Relaxed structures: Fm-3m Pd(110) on F-43m AlSb(110)

8 cells of Pd(110) on 3 of AlSb(110), with [001] along [1-1-2]; the film is strained by −3.1% and −3.1% in the plane and +4.3% along its normal. The learned potential PET-MAD placed the film on the substrate, for up to three pairs of terminations. DFT then relaxed up to 6 Å on each side of the interface, with the rest of the substrate held and the rest of the film rigid, and the same atoms of each slab alone.

The interface (Al33Pd72Sb33), relaxed in r2SCAN+rVV10:
138
Lattice="4.3594 6.1652 0 -8.7189 6.1652 0 0 0 50.4" pbc="T T F"
Sb -2.184 1.735 7.679
Sb -6.543 7.9 7.679
Sb -2.184 7.9 7.679
Al -0.007 0.486 8.489
Al -4.366 6.652 8.489
Al -0.007 6.652 8.489
Al -2.177 3.056 10.007
Al -6.537 9.221 10.007
Al -2.177 9.221 10.007
Sb -4.357 4.606 10.146
Sb 0.002 4.606 10.146
Sb -4.357 10.772 10.146
Al -0.001 0.02 12.305
Sb -2.178 1.57 12.26
Al -4.36 6.186 12.305
Al -0.001 6.186 12.305
Sb -6.538 7.736 12.26
Sb -2.178 7.736 12.26
Al -2.18 3.083 14.462
Al 2.18 3.083 14.462
Sb -4.359 4.624 14.462
Sb 0 4.624 14.462
Al -2.18 9.248 14.462
Sb -4.359 10.789 14.462
Al 0 0 16.642
Sb -2.18 1.541 16.642
Al -4.359 6.165 16.642
Al 0 6.165 16.642
Sb -6.539 7.707 16.642
Sb -2.18 7.707 16.642
Al -2.18 3.083 18.822
Al 2.18 3.083 18.822
Sb -4.359 4.624 18.822
Sb 0 4.624 18.822
Al -2.18 9.248 18.822
Sb -4.359 10.789 18.822
Al 0 0 21.001
Sb -2.18 1.541 21.001
Al -4.359 6.165 21.001
Al 0 6.165 21.001
Sb -6.539 7.707 21.001
Sb -2.18 7.707 21.001
Al -2.18 3.083 23.181
Al 2.18 3.083 23.181
Sb -4.359 4.624 23.181
Sb 0 4.624 23.181
Al -2.18 9.248 23.181
Sb -4.359 10.789 23.181
Sb -6.531 7.593 25.224
Al 4.339 6.155 25.335
Al 0.042 6.276 25.281
Sb -2.22 7.635 25.321
Sb -2.138 1.645 25.445
Al -4.378 6.036 25.459
Al 2.112 3.211 27.124
Sb -4.278 10.543 27.316
Al -2.139 3.365 27.549
Sb 0.086 4.877 27.511
Al -2.053 9.007 27.584
Sb -4.483 4.684 27.808
Sb -7.119 7.916 29.229
Al -4.424 12.028 29.449
Sb -1.87 7.331 29.901
Sb -1.688 2.428 30.059
Al 0.659 5.421 30.172
Al -5.848 5.5 30.312
Pd 0.626 3.186 31.202
Pd -1.564 4.831 31.184
Pd 2.738 6.212 31.22
Pd 0.489 7.739 31.19
Pd -3.753 6.283 31.321
Pd -1.552 9.42 31.347
Pd -5.841 7.86 31.406
Pd -3.729 10.867 31.376
Pd -1.587 2.428 32.743
Pd -3.729 3.953 32.729
Pd 0.604 0.869 32.755
Pd 2.789 3.981 32.76
Pd -5.911 5.513 32.844
Pd 0.596 5.475 32.79
Pd -1.571 7.047 32.815
Pd -3.722 8.588 32.822
Pd 0.606 3.169 34.185
Pd -1.572 4.716 34.217
Pd -3.743 6.255 34.237
Pd 2.799 6.285 34.186
Pd -5.918 7.83 34.236
Pd 0.619 7.816 34.207
Pd -1.544 9.366 34.244
Pd -3.749 10.892 34.241
Pd 0.618 0.876 35.642
Pd -1.562 2.407 35.639
Pd 2.791 3.963 35.648
Pd 0.623 5.496 35.634
Pd -3.735 3.955 35.653
Pd -5.923 5.502 35.679
Pd -1.56 7.037 35.653
Pd -3.741 8.585 35.664
Pd 0.618 3.186 37.087
Pd -1.561 4.728 37.087
Pd -3.741 6.269 37.087
Pd 2.798 6.269 37.087
Pd -5.921 7.81 37.087
Pd 0.618 7.81 37.087
Pd -1.561 9.352 37.087
Pd -3.741 10.893 37.087
Pd 0.619 0.876 38.5
Pd -1.561 2.417 38.5
Pd -3.74 3.958 38.5
Pd 2.799 3.958 38.5
Pd -5.92 5.5 38.5
Pd 0.619 5.5 38.5
Pd -1.561 7.041 38.5
Pd -3.741 8.582 38.5
Pd 0.621 3.187 39.938
Pd -1.559 4.728 39.938
Pd -3.738 6.27 39.938
Pd 2.801 6.27 39.938
Pd -5.918 7.811 39.938
Pd 0.621 7.811 39.938
Pd -1.559 9.352 39.938
Pd -3.738 10.894 39.938
Pd -1.557 2.416 41.394
Pd -3.736 3.958 41.394
Pd -5.916 5.499 41.394
Pd 0.623 5.499 41.394
Pd -8.096 7.04 41.394
Pd -1.557 7.04 41.394
Pd -3.736 8.582 41.394
Pd -5.916 10.123 41.394
Pd 0.624 3.187 42.761
Pd -1.556 4.728 42.761
Pd -3.735 6.269 42.761
Pd 2.804 6.269 42.761
Pd -5.915 7.811 42.761
Pd 0.624 7.811 42.761
Pd -1.556 9.352 42.761
Pd -3.735 10.893 42.761

The strained slab of Fm-3m Pd(110) alone (Pd72), relaxed in r2SCAN+rVV10:
72
Lattice="4.3594 6.1652 0 -8.7189 6.1652 0 0 0 25.6" pbc="T T F"
Pd 0.619 3.18 7.131
Pd -1.561 4.721 7.131
Pd -3.74 6.263 7.131
Pd 2.799 6.263 7.131
Pd -5.92 7.804 7.131
Pd 0.619 7.804 7.131
Pd -1.561 9.345 7.131
Pd -3.74 10.886 7.131
Pd -1.562 2.41 8.494
Pd -3.741 3.951 8.494
Pd -5.921 5.492 8.494
Pd 0.618 5.492 8.494
Pd -8.101 7.034 8.494
Pd -1.562 7.034 8.494
Pd -3.741 8.575 8.494
Pd -5.921 10.116 8.494
Pd 0.617 3.18 9.94
Pd -1.563 4.722 9.94
Pd -3.743 6.263 9.94
Pd 2.796 6.263 9.94
Pd -5.923 7.804 9.94
Pd 0.617 7.804 9.94
Pd -1.563 9.345 9.94
Pd -3.743 10.887 9.94
Pd -1.564 2.41 11.378
Pd -3.743 3.951 11.378
Pd -5.923 5.492 11.378
Pd 0.616 5.492 11.378
Pd -8.103 7.034 11.378
Pd -1.564 7.034 11.378
Pd -3.743 8.575 11.378
Pd -5.923 10.116 11.378
Pd 0.616 3.18 12.803
Pd -1.564 4.721 12.803
Pd -3.743 6.263 12.803
Pd 2.796 6.263 12.803
Pd -5.923 7.804 12.803
Pd 0.616 7.804 12.803
Pd -1.564 9.345 12.803
Pd -3.743 10.887 12.803
Pd -1.563 2.411 14.216
Pd -3.743 3.952 14.216
Pd -5.923 5.493 14.216
Pd 0.617 5.493 14.216
Pd -8.102 7.035 14.216
Pd -1.563 7.035 14.216
Pd -3.743 8.576 14.216
Pd -5.923 10.117 14.216
Pd 0.619 3.181 15.654
Pd -1.561 4.722 15.654
Pd -3.741 6.263 15.654
Pd 2.799 6.263 15.654
Pd -5.92 7.805 15.654
Pd 0.619 7.805 15.654
Pd -1.561 9.346 15.654
Pd -3.741 10.887 15.654
Pd -1.559 2.41 17.11
Pd -3.739 3.951 17.11
Pd -5.919 5.493 17.11
Pd 0.621 5.493 17.11
Pd -8.098 7.034 17.11
Pd -1.559 7.034 17.11
Pd -3.739 8.575 17.11
Pd -5.919 10.117 17.11
Pd 0.622 3.181 18.477
Pd -1.558 4.722 18.477
Pd -3.738 6.263 18.477
Pd 2.802 6.263 18.477
Pd -5.917 7.804 18.477
Pd 0.622 7.804 18.477
Pd -1.558 9.346 18.477
Pd -3.738 10.887 18.477
